Relaxed structures from a DFT study of Ta(HN(CH3)2)(N(CH3)2)3(NH) adsorbed on N-terminated ε-TaN(10-11)

They can include metastable forms and reference structures, such as a clean host or a free molecule. Learned potentials proposed many of the starting structures, and made any amorphous part.

A slab (C8H26N89Ta85), relaxed in rev-vdW-DF2 with the first 98 atoms held:
208
Lattice="14.9646 0 0 -5.2147 13.088 0 0 0 27.5" pbc="T T F"
N 11.251 1.442 6
N 1.955 3.312 6
N 7.623 5.182 6
N -1.673 7.051 6
N 3.996 8.921 6
N 9.664 10.791 6
N 0.368 12.661 6
Ta 7.607 0.112 6.553
Ta 13.276 1.981 6.553
Ta 3.98 3.851 6.553
Ta 9.648 5.721 6.553
Ta 0.352 7.59 6.553
Ta 6.02 9.46 6.553
Ta -3.276 11.33 6.553
N 3.023 0.073 6.961
Ta 1.599 1.541 6.961
N 8.692 1.943 6.961
Ta 7.267 3.411 6.961
N -0.604 3.812 6.961
Ta -2.029 5.281 6.961
N 5.064 5.682 6.961
Ta 3.64 7.15 6.961
N 10.732 7.552 6.961
Ta 9.308 9.02 6.961
N 1.436 9.422 6.961
Ta 0.012 10.89 6.961
N 7.105 11.291 6.961
Ta 5.68 12.76 6.961
Ta 4.886 1.101 7.369
Ta 10.555 2.971 7.369
Ta 1.259 4.841 7.369
Ta 6.927 6.711 7.369
Ta -2.369 8.58 7.369
Ta 3.3 10.45 7.369
Ta 8.968 12.32 7.369
N -0.182 1.239 7.922
N 5.487 3.109 7.922
N 11.155 4.979 7.922
N 1.859 6.848 7.922
N 7.527 8.718 7.922
N -1.769 10.588 7.922
N 3.9 12.457 7.922
N 6.716 0.673 8.447
N 12.385 2.542 8.447
N 3.089 4.412 8.447
N 8.757 6.282 8.447
N -0.539 8.151 8.447
N 5.129 10.021 8.447
N -4.167 11.891 8.447
Ta 8.741 1.212 9
Ta -0.555 3.081 9
Ta 5.113 4.951 9
Ta 10.782 6.821 9
Ta 1.486 8.69 9
Ta 7.154 10.56 9
Ta -2.142 12.43 9
Ta 12.029 0.772 9.408
N 4.157 1.173 9.408
Ta 2.733 2.641 9.408
N 9.826 3.043 9.408
Ta 8.401 4.511 9.408
N 0.529 4.912 9.408
Ta -0.895 6.381 9.408
N 6.198 6.782 9.408
Ta 4.773 8.251 9.408
N -3.098 8.652 9.408
Ta 10.442 10.12 9.408
N 2.57 10.521 9.408
Ta 1.146 11.99 9.408
N 8.239 12.391 9.408
Ta 0.352 0.332 9.816
Ta 6.02 2.201 9.816
Ta 11.689 4.071 9.816
Ta 2.393 5.941 9.816
Ta 8.061 7.811 9.816
Ta -1.235 9.68 9.816
Ta 4.433 11.55 9.816
N 10.248 0.469 10.369
N 0.952 2.339 10.369
N 6.62 4.209 10.369
N 12.289 6.078 10.369
N 2.993 7.948 10.369
N 8.661 9.818 10.369
N -0.635 11.688 10.369
N 7.85 1.772 10.894
N -1.446 3.642 10.894
N 4.223 5.512 10.894
N 9.891 7.382 10.894
N 0.595 9.251 10.894
N 6.263 11.121 10.894
N -3.033 12.991 10.894
Ta 4.206 0.442 11.447
Ta 9.875 2.312 11.447
Ta 0.579 4.181 11.447
Ta 6.247 6.051 11.447
Ta -3.049 7.921 11.447
Ta 2.619 9.79 11.447
Ta 8.288 11.66 11.447
Ta 13.176 1.864 11.848
Ta 9.558 5.605 11.843
Ta 0.255 7.472 11.85
Ta 5.922 9.343 11.848
Ta 7.507 -0.001 11.857
N 14.594 0.398 11.857
N 5.278 2.276 11.876
Ta 3.875 3.75 11.891
N 10.966 4.131 11.859
N 1.67 6.002 11.853
N 7.334 7.874 11.853
N -1.958 9.74 11.856
Ta -3.373 11.212 11.853
N 3.708 11.613 11.858
Ta 1.491 1.438 12.275
Ta 7.155 3.297 12.254
Ta 12.819 5.174 12.262
Ta 3.525 7.038 12.268
Ta 9.192 8.905 12.266
Ta -0.097 10.782 12.266
Ta 5.564 12.646 12.267
N 11.392 1.571 12.793
N 2.084 3.439 12.817
N 7.776 5.319 12.773
N -1.529 7.186 12.793
N 4.136 9.052 12.79
N 9.798 10.918 12.793
N 0.505 12.811 12.808
N 8.979 2.832 13.328
N -0.34 4.707 13.318
N 5.35 6.57 13.329
N 11.011 8.435 13.336
N 1.718 10.306 13.321
N 7.378 12.171 13.334
N 3.299 0.958 13.431
Ta 11.041 3.47 13.931
Ta 1.721 5.328 13.915
Ta 7.407 7.2 13.926
Ta -1.872 9.078 13.935
Ta 3.789 10.95 13.932
Ta 9.434 12.814 13.925
Ta 5.384 1.607 13.966
Ta -0.759 2.918 14.242
Ta -2.341 12.197 14.248
Ta 8.574 1.037 14.271
N 0.712 1.527 14.296
N 6.464 3.415 14.258
N 12.099 5.291 14.324
Ta 10.598 6.641 14.272
N 2.802 7.159 14.327
Ta 1.312 8.516 14.278
N 8.47 9.029 14.323
Ta 6.969 10.373 14.273
N -0.809 10.885 14.322
N 4.844 12.768 14.323
Ta 5.059 4.861 14.374
Ta 11.951 0.738 14.595
Ta 8.314 4.474 14.588
Ta -0.971 6.347 14.593
Ta 4.691 8.222 14.591
Ta 10.364 10.077 14.589
Ta 1.104 11.937 14.595
Ta 2.509 2.533 14.71
N 6.845 0.666 15.192
N 12.469 2.566 15.162
N 8.843 6.312 15.153
N -0.446 8.171 15.162
N 5.22 10.045 15.164
N -4.095 11.908 15.152
N 3.095 4.558 15.31
N 4.352 2.139 15.833
H 4.368 1.234 16.32
H 6.851 2.852 16.538
H 7.827 4.399 16.737
N 5.698 4.622 16.811
H 0.97 0.624 16.939
N 1.921 2.53 16.946
H 1.795 6.072 16.928
Ta 3.719 3.805 16.982
C 6.894 3.829 17.032
H 0.647 4.241 16.966
H 6.82 6.425 16.993
H -0.208 2.682 17.05
H 2.714 0.563 17.238
H 5.065 6.606 17.271
C 1.804 1.147 17.436
C 0.697 3.228 17.383
C 5.929 5.946 17.433
H 6.044 1.411 17.89
C 2.156 6.226 17.954
H 2.601 7.24 18.003
H 7.094 3.685 18.116
N 3.145 5.217 18.349
H 4.635 0.47 18.431
H 1.605 1.137 18.524
H 0.66 3.285 18.489
H 6.088 5.841 18.525
H 1.283 6.217 18.637
C 5.33 1.274 18.709
N 4.554 2.516 18.951
H 5.235 3.227 19.245
H 5.87 0.959 19.619
C 3.61 5.546 19.685
H 3.977 6.59 19.723
H 3.07 1.376 19.914
H 4.436 4.903 20.02
C 3.625 2.304 20.087
H 2.909 3.129 20.157
H 2.795 5.469 20.433
H 4.17 2.205 21.041

A slab (C8H26N89Ta85), relaxed in rev-vdW-DF2 with the first 98 atoms held:
208
Lattice="14.9646 0 0 -5.2147 13.088 0 0 0 27.5" pbc="T T F"
N 11.251 1.442 6
N 1.955 3.312 6
N 7.623 5.182 6
N -1.673 7.051 6
N 3.996 8.921 6
N 9.664 10.791 6
N 0.368 12.661 6
Ta 7.607 0.112 6.553
Ta 13.276 1.981 6.553
Ta 3.98 3.851 6.553
Ta 9.648 5.721 6.553
Ta 0.352 7.59 6.553
Ta 6.02 9.46 6.553
Ta -3.276 11.33 6.553
N 3.023 0.073 6.961
Ta 1.599 1.541 6.961
N 8.692 1.943 6.961
Ta 7.267 3.411 6.961
N -0.604 3.812 6.961
Ta -2.029 5.281 6.961
N 5.064 5.682 6.961
Ta 3.64 7.15 6.961
N 10.732 7.552 6.961
Ta 9.308 9.02 6.961
N 1.436 9.422 6.961
Ta 0.012 10.89 6.961
N 7.105 11.291 6.961
Ta 5.68 12.76 6.961
Ta 4.886 1.101 7.369
Ta 10.555 2.971 7.369
Ta 1.259 4.841 7.369
Ta 6.927 6.711 7.369
Ta -2.369 8.58 7.369
Ta 3.3 10.45 7.369
Ta 8.968 12.32 7.369
N -0.182 1.239 7.922
N 5.487 3.109 7.922
N 11.155 4.979 7.922
N 1.859 6.848 7.922
N 7.527 8.718 7.922
N -1.769 10.588 7.922
N 3.9 12.457 7.922
N 6.716 0.673 8.447
N 12.385 2.542 8.447
N 3.089 4.412 8.447
N 8.757 6.282 8.447
N -0.539 8.151 8.447
N 5.129 10.021 8.447
N -4.167 11.891 8.447
Ta 8.741 1.212 9
Ta -0.555 3.081 9
Ta 5.113 4.951 9
Ta 10.782 6.821 9
Ta 1.486 8.69 9
Ta 7.154 10.56 9
Ta -2.142 12.43 9
Ta 12.029 0.772 9.408
N 4.157 1.173 9.408
Ta 2.733 2.641 9.408
N 9.826 3.043 9.408
Ta 8.401 4.511 9.408
N 0.529 4.912 9.408
Ta -0.895 6.381 9.408
N 6.198 6.782 9.408
Ta 4.773 8.251 9.408
N -3.098 8.652 9.408
Ta 10.442 10.12 9.408
N 2.57 10.521 9.408
Ta 1.146 11.99 9.408
N 8.239 12.391 9.408
Ta 0.352 0.332 9.816
Ta 6.02 2.201 9.816
Ta 11.689 4.071 9.816
Ta 2.393 5.941 9.816
Ta 8.061 7.811 9.816
Ta -1.235 9.68 9.816
Ta 4.433 11.55 9.816
N 10.248 0.469 10.369
N 0.952 2.339 10.369
N 6.62 4.209 10.369
N 12.289 6.078 10.369
N 2.993 7.948 10.369
N 8.661 9.818 10.369
N -0.635 11.688 10.369
N 7.85 1.772 10.894
N -1.446 3.642 10.894
N 4.223 5.512 10.894
N 9.891 7.382 10.894
N 0.595 9.251 10.894
N 6.263 11.121 10.894
N -3.033 12.991 10.894
Ta 4.206 0.442 11.447
Ta 9.875 2.312 11.447
Ta 0.579 4.181 11.447
Ta 6.247 6.051 11.447
Ta -3.049 7.921 11.447
Ta 2.619 9.79 11.447
Ta 8.288 11.66 11.447
Ta 9.549 5.604 11.849
N 14.59 0.394 11.854
Ta 13.178 1.865 11.853
N 5.295 2.265 11.858
Ta 3.882 3.736 11.852
N 10.967 4.134 11.851
N 1.666 6.006 11.853
Ta 0.252 7.481 11.862
N 7.343 7.877 11.86
Ta 5.926 9.345 11.851
N -1.97 9.74 11.867
Ta -3.377 11.214 11.856
N 3.703 11.612 11.861
Ta 2.291 13.082 11.853
Ta 1.481 1.437 12.261
Ta 7.153 3.299 12.266
Ta 12.834 5.179 12.262
Ta 3.536 7.036 12.261
Ta 9.197 8.916 12.273
Ta -0.112 10.774 12.274
Ta 5.564 12.644 12.268
N 11.389 1.567 12.792
N 2.095 3.448 12.79
N 7.762 5.314 12.795
N -1.532 7.199 12.828
N 4.14 9.052 12.791
N 9.795 10.92 12.792
N 0.504 12.794 12.798
N 3.299 0.985 13.312
N 8.968 2.825 13.334
N 5.351 6.569 13.335
N 1.716 10.311 13.337
N 7.38 12.18 13.335
N -0.323 4.705 13.365
N 11.01 8.423 13.397
Ta 5.377 1.606 13.934
Ta 11.04 3.46 13.915
Ta 1.76 5.333 13.924
Ta 7.42 7.213 13.932
Ta 3.776 10.943 13.939
Ta 9.458 12.805 13.929
Ta -1.88 9.052 13.959
Ta 1.365 8.503 14.245
Ta -2.332 12.299 14.228
Ta 8.561 1.03 14.27
N 0.772 1.547 14.323
Ta -0.733 2.888 14.262
N 6.425 3.425 14.324
Ta 4.933 4.778 14.278
N 12.085 5.255 14.257
Ta 10.596 6.602 14.252
N 2.829 7.136 14.314
N 8.46 9.036 14.328
Ta 6.963 10.392 14.275
N -0.85 10.904 14.315
N 4.843 12.767 14.325
Ta 11.953 0.737 14.594
Ta 2.658 2.611 14.593
Ta 8.321 4.477 14.593
Ta 4.699 8.22 14.593
Ta 10.317 10.047 14.637
Ta 1.066 11.96 14.615
Ta -1.006 6.277 14.678
N -4.06 11.941 15.129
N 6.811 0.707 15.156
N 12.472 2.566 15.155
N 3.176 4.437 15.168
N 8.846 6.299 15.164
N 5.215 10.048 15.167
N -0.343 8.224 15.277
N -2.993 9.415 15.864
H -2.917 10.362 16.268
H -1.256 10.997 16.331
H 1.042 10.476 16.55
H 11.975 4.492 16.745
N -1.565 6.082 16.813
H 11.258 6.134 16.795
H 1.43 7.266 16.898
Ta -1.544 8.292 16.985
H 0.591 12.193 17.087
H 0.46 5.489 17.208
C 12.082 5.504 17.166
N -0.946 10.712 17.276
C 0.472 11.101 17.282
H -0.753 4.208 17.387
C -0.556 5.281 17.558
H 10.481 9.431 17.674
C 1.407 7.736 17.89
H 2.131 8.579 17.886
H -1.56 12.587 18.106
H -2.784 11.287 18.165
H 11.983 5.446 18.261
N 0.069 8.191 18.252
H 0.947 10.907 18.25
C -1.713 11.505 18.262
N -2.922 8.268 18.517
H -0.614 5.489 18.643
H 1.787 6.992 18.619
H 9.934 7.997 18.576
C 10.688 8.809 18.552
H -1.392 11.238 19.277
H 10.534 9.422 19.462
C 0.133 8.762 19.589
H 0.947 9.51 19.682
H -1.761 6.999 19.768
C -2.721 7.528 19.763
H 11.437 6.786 19.912
H -0.81 9.241 19.87
H 0.357 7.978 20.34
H -2.753 8.207 20.639

A slab (C8H26N89Ta85), relaxed in rev-vdW-DF2 with the first 98 atoms held:
208
Lattice="14.9646 0 0 -5.2147 13.088 0 0 0 27.5" pbc="T T F"
N 11.251 1.442 6
N 1.955 3.312 6
N 7.623 5.182 6
N -1.673 7.051 6
N 3.996 8.921 6
N 9.664 10.791 6
N 0.368 12.661 6
Ta 7.607 0.112 6.553
Ta 13.276 1.981 6.553
Ta 3.98 3.851 6.553
Ta 9.648 5.721 6.553
Ta 0.352 7.59 6.553
Ta 6.02 9.46 6.553
Ta -3.276 11.33 6.553
N 3.023 0.073 6.961
Ta 1.599 1.541 6.961
N 8.692 1.943 6.961
Ta 7.267 3.411 6.961
N -0.604 3.812 6.961
Ta -2.029 5.281 6.961
N 5.064 5.682 6.961
Ta 3.64 7.15 6.961
N 10.732 7.552 6.961
Ta 9.308 9.02 6.961
N 1.436 9.422 6.961
Ta 0.012 10.89 6.961
N 7.105 11.291 6.961
Ta 5.68 12.76 6.961
Ta 4.886 1.101 7.369
Ta 10.555 2.971 7.369
Ta 1.259 4.841 7.369
Ta 6.927 6.711 7.369
Ta -2.369 8.58 7.369
Ta 3.3 10.45 7.369
Ta 8.968 12.32 7.369
N -0.182 1.239 7.922
N 5.487 3.109 7.922
N 11.155 4.979 7.922
N 1.859 6.848 7.922
N 7.527 8.718 7.922
N -1.769 10.588 7.922
N 3.9 12.457 7.922
N 6.716 0.673 8.447
N 12.385 2.542 8.447
N 3.089 4.412 8.447
N 8.757 6.282 8.447
N -0.539 8.151 8.447
N 5.129 10.021 8.447
N -4.167 11.891 8.447
Ta 8.741 1.212 9
Ta -0.555 3.081 9
Ta 5.113 4.951 9
Ta 10.782 6.821 9
Ta 1.486 8.69 9
Ta 7.154 10.56 9
Ta -2.142 12.43 9
Ta 12.029 0.772 9.408
N 4.157 1.173 9.408
Ta 2.733 2.641 9.408
N 9.826 3.043 9.408
Ta 8.401 4.511 9.408
N 0.529 4.912 9.408
Ta -0.895 6.381 9.408
N 6.198 6.782 9.408
Ta 4.773 8.251 9.408
N -3.098 8.652 9.408
Ta 10.442 10.12 9.408
N 2.57 10.521 9.408
Ta 1.146 11.99 9.408
N 8.239 12.391 9.408
Ta 0.352 0.332 9.816
Ta 6.02 2.201 9.816
Ta 11.689 4.071 9.816
Ta 2.393 5.941 9.816
Ta 8.061 7.811 9.816
Ta -1.235 9.68 9.816
Ta 4.433 11.55 9.816
N 10.248 0.469 10.369
N 0.952 2.339 10.369
N 6.62 4.209 10.369
N 12.289 6.078 10.369
N 2.993 7.948 10.369
N 8.661 9.818 10.369
N -0.635 11.688 10.369
N 7.85 1.772 10.894
N -1.446 3.642 10.894
N 4.223 5.512 10.894
N 9.891 7.382 10.894
N 0.595 9.251 10.894
N 6.263 11.121 10.894
N -3.033 12.991 10.894
Ta 4.206 0.442 11.447
Ta 9.875 2.312 11.447
Ta 0.579 4.181 11.447
Ta 6.247 6.051 11.447
Ta -3.049 7.921 11.447
Ta 2.619 9.79 11.447
Ta 8.288 11.66 11.447
N -1.956 9.744 11.85
Ta -3.375 11.213 11.848
Ta 7.506 0.002 11.863
N 14.598 0.398 11.861
Ta 13.181 1.866 11.85
N 5.286 2.26 11.869
Ta 3.879 3.735 11.857
N 10.959 4.133 11.86
Ta 9.546 5.604 11.853
N 1.667 6.003 11.855
Ta 0.255 7.474 11.853
N 7.336 7.874 11.858
Ta 5.923 9.345 11.852
N 3.706 11.615 11.854
Ta 1.487 1.438 12.272
Ta 7.144 3.293 12.275
Ta 12.819 5.165 12.268
Ta 3.522 7.046 12.261
Ta 9.193 8.908 12.266
Ta -0.089 10.788 12.266
Ta 5.576 12.645 12.261
N 11.395 1.573 12.789
N 2.086 3.442 12.793
N 7.759 5.315 12.799
N -1.534 7.177 12.792
N 4.136 9.058 12.79
N 9.801 10.922 12.795
N 0.506 12.807 12.828
N 8.973 2.831 13.334
N -0.328 4.701 13.335
N 5.34 6.594 13.311
N 11.008 8.435 13.334
N 7.392 12.177 13.334
N 3.3 0.944 13.392
N 1.719 10.313 13.366
Ta 11.032 3.464 13.938
Ta 1.75 5.326 13.93
Ta 7.417 7.215 13.935
Ta -1.882 9.069 13.915
Ta 3.8 10.946 13.926
Ta 9.46 12.824 13.934
Ta 5.374 1.567 13.957
Ta 8.615 1.027 14.243
Ta 4.924 4.82 14.231
Ta -2.332 12.205 14.24
N 0.752 1.559 14.324
Ta -0.747 2.913 14.274
N 6.405 3.425 14.319
N 12.099 5.288 14.326
Ta 10.603 6.64 14.271
N 2.814 7.155 14.324
Ta 1.309 8.498 14.262
N 8.465 9.034 14.324
Ta 6.972 10.387 14.277
N -0.842 10.863 14.257
N 4.87 12.747 14.314
Ta 11.956 0.741 14.59
Ta 2.616 2.564 14.639
Ta 8.326 4.482 14.611
Ta -0.969 6.347 14.594
Ta 4.699 8.22 14.592
Ta 10.362 10.084 14.59
Ta 1.036 11.896 14.682
N 3.198 4.457 15.131
N 12.469 2.568 15.167
N 8.853 6.315 15.157
N -0.453 8.178 15.155
N 5.216 10.047 15.168
N -4.077 11.907 15.164
N 6.904 0.775 15.292
N 4.221 1.864 15.853
H 6.102 3.409 16.263
H 4.272 2.768 16.354
H 8.357 3.097 16.585
H 8.952 1.096 16.709
H -1.704 11.692 16.732
H -0.972 10.073 16.835
N 0.435 11.676 16.825
Ta 5.734 0.766 17.009
C -0.881 11.114 17.184
N 6.335 3.204 17.251
H 7.852 4.718 17.289
H 1.307 9.794 17.262
H 2.459 11.155 17.292
C 7.742 3.616 17.363
H 2.797 0.384 17.52
C 1.437 10.852 17.55
H 4.08 12.67 17.588
C 8.841 0.59 17.683
H 5.599 5.135 17.795
H 4.446 3.791 18.042
N 7.455 0.519 18.111
C 5.504 4.079 18.106
H 8.177 3.297 18.32
H -1.011 11.151 18.28
H 9.463 1.161 18.402
C 3.061 0.816 18.492
N 4.503 1.022 18.64
H 2.516 1.779 18.583
H 1.291 10.935 18.641
H 5.829 3.984 19.149
H 2.674 0.143 19.281
C 7.463 0.109 19.515
H 2.921 12.328 19.651
H 1.253 12.9 19.86
C 4.743 1.582 19.963
H 5.778 1.919 20.08
H 4.077 2.447 20.148
H 7.846 0.911 20.178
H 4.529 0.842 20.759

A slab (C8H26N89Ta85), relaxed in rev-vdW-DF2 with the first 98 atoms held:
208
Lattice="14.9646 0 0 -5.2147 13.088 0 0 0 27.5" pbc="T T F"
N 11.251 1.442 6
N 1.955 3.312 6
N 7.623 5.182 6
N -1.673 7.051 6
N 3.996 8.921 6
N 9.664 10.791 6
N 0.368 12.661 6
Ta 7.607 0.112 6.553
Ta 13.276 1.981 6.553
Ta 3.98 3.851 6.553
Ta 9.648 5.721 6.553
Ta 0.352 7.59 6.553
Ta 6.02 9.46 6.553
Ta -3.276 11.33 6.553
N 3.023 0.073 6.961
Ta 1.599 1.541 6.961
N 8.692 1.943 6.961
Ta 7.267 3.411 6.961
N -0.604 3.812 6.961
Ta -2.029 5.281 6.961
N 5.064 5.682 6.961
Ta 3.64 7.15 6.961
N 10.732 7.552 6.961
Ta 9.308 9.02 6.961
N 1.436 9.422 6.961
Ta 0.012 10.89 6.961
N 7.105 11.291 6.961
Ta 5.68 12.76 6.961
Ta 4.886 1.101 7.369
Ta 10.555 2.971 7.369
Ta 1.259 4.841 7.369
Ta 6.927 6.711 7.369
Ta -2.369 8.58 7.369
Ta 3.3 10.45 7.369
Ta 8.968 12.32 7.369
N -0.182 1.239 7.922
N 5.487 3.109 7.922
N 11.155 4.979 7.922
N 1.859 6.848 7.922
N 7.527 8.718 7.922
N -1.769 10.588 7.922
N 3.9 12.457 7.922
N 6.716 0.673 8.447
N 12.385 2.542 8.447
N 3.089 4.412 8.447
N 8.757 6.282 8.447
N -0.539 8.151 8.447
N 5.129 10.021 8.447
N -4.167 11.891 8.447
Ta 8.741 1.212 9
Ta -0.555 3.081 9
Ta 5.113 4.951 9
Ta 10.782 6.821 9
Ta 1.486 8.69 9
Ta 7.154 10.56 9
Ta -2.142 12.43 9
Ta 12.029 0.772 9.408
N 4.157 1.173 9.408
Ta 2.733 2.641 9.408
N 9.826 3.043 9.408
Ta 8.401 4.511 9.408
N 0.529 4.912 9.408
Ta -0.895 6.381 9.408
N 6.198 6.782 9.408
Ta 4.773 8.251 9.408
N -3.098 8.652 9.408
Ta 10.442 10.12 9.408
N 2.57 10.521 9.408
Ta 1.146 11.99 9.408
N 8.239 12.391 9.408
Ta 0.352 0.332 9.816
Ta 6.02 2.201 9.816
Ta 11.689 4.071 9.816
Ta 2.393 5.941 9.816
Ta 8.061 7.811 9.816
Ta -1.235 9.68 9.816
Ta 4.433 11.55 9.816
N 10.248 0.469 10.369
N 0.952 2.339 10.369
N 6.62 4.209 10.369
N 12.289 6.078 10.369
N 2.993 7.948 10.369
N 8.661 9.818 10.369
N -0.635 11.688 10.369
N 7.85 1.772 10.894
N -1.446 3.642 10.894
N 4.223 5.512 10.894
N 9.891 7.382 10.894
N 0.595 9.251 10.894
N 6.263 11.121 10.894
N -3.033 12.991 10.894
Ta 4.206 0.442 11.447
Ta 9.875 2.312 11.447
Ta 0.579 4.181 11.447
Ta 6.247 6.051 11.447
Ta -3.049 7.921 11.447
Ta 2.619 9.79 11.447
Ta 8.288 11.66 11.447
Ta 3.889 3.735 11.842
Ta 0.254 7.474 11.848
Ta 2.293 13.083 11.848
N 14.573 0.406 11.876
Ta 13.172 1.88 11.889
N 5.298 2.261 11.858
N 10.966 4.131 11.855
Ta 9.552 5.602 11.851
N 1.667 6.005 11.852
N 7.339 7.87 11.856
Ta 5.924 9.342 11.853
N -1.961 9.743 11.859
Ta -3.376 11.218 11.857
N 3.71 11.616 11.858
Ta 1.486 1.427 12.256
Ta 7.151 3.303 12.262
Ta 12.821 5.169 12.268
Ta 3.524 7.036 12.266
Ta 9.199 8.912 12.266
Ta -0.104 10.776 12.267
Ta 5.571 12.656 12.274
N 11.381 1.569 12.816
N 2.107 3.449 12.774
N 7.767 5.315 12.793
N -1.533 7.183 12.79
N 4.13 9.049 12.793
N 9.801 10.941 12.809
N 0.509 12.79 12.793
N 3.31 0.963 13.329
N 8.957 2.837 13.319
N -0.317 4.706 13.324
N 5.342 6.565 13.336
N 11.014 8.435 13.322
N 1.71 10.303 13.334
N 7.38 12.176 13.433
Ta 5.372 1.6 13.931
Ta 11.021 3.457 13.919
Ta 1.739 5.332 13.927
Ta 7.424 7.208 13.935
Ta -1.88 9.081 13.932
Ta 3.765 10.945 13.926
Ta 9.466 12.824 13.965
Ta 8.536 1.049 14.242
Ta 6.955 10.325 14.248
N 0.792 1.545 14.26
N 6.431 3.421 14.324
Ta 4.929 4.771 14.272
N 12.101 5.286 14.33
Ta 10.609 6.644 14.278
N 2.803 7.16 14.323
Ta 1.301 8.505 14.273
N 8.487 9.014 14.321
N -0.824 10.898 14.322
Ta -2.309 12.255 14.271
N 4.792 12.746 14.294
Ta -0.61 2.995 14.363
Ta 2.644 2.604 14.59
Ta 8.325 4.478 14.594
Ta -0.971 6.352 14.589
Ta 4.696 8.207 14.589
Ta 10.399 10.067 14.596
Ta 1.066 11.956 14.595
Ta 11.805 0.656 14.706
N 6.797 0.696 15.162
N 3.175 4.444 15.152
N 8.85 6.301 15.162
N -0.448 8.177 15.164
N 5.201 10.037 15.154
N -4.039 11.885 15.191
N 12.413 2.68 15.297
N 13.629 0.251 15.847
H 8.417 12.424 16.31
H 1.213 1.014 16.547
H 2.163 2.59 16.717
N 0.037 2.765 16.849
N 11.236 0.613 16.925
H 9.104 0.724 16.913
H 12.11 4.658 16.895
Ta 13.06 1.931 16.97
C 1.255 1.994 17.037
H 9.941 2.305 16.99
H 1.105 4.595 17.067
H 5.059 11.808 17.104
H 6.816 11.723 17.151
C 9.978 1.263 17.333
H -0.648 4.727 17.338
C 0.226 4.082 17.496
C 5.959 12.334 17.463
C 11.786 4.463 17.927
H 10.686 4.598 17.951
H 1.488 1.854 18.108
H 8.653 11.698 18.211
H -4.773 12.586 18.154
H 9.86 1.232 18.433
N 12.155 3.113 18.368
H 0.371 3.961 18.587
H 12.233 5.231 18.589
H 5.915 12.346 18.575
C 9.287 12.411 18.749
N 13.775 0.6 18.959
H 12.846 0.349 19.316
C 11.583 2.884 19.68
H 10.499 3.109 19.683
H 9.57 11.957 19.714
H 0.555 1.464 19.773
C -0.509 1.384 20.019
H 11.697 1.843 20.014
H -0.929 2.393 20.079
H 12.044 3.54 20.447
H 14.373 0.886 21
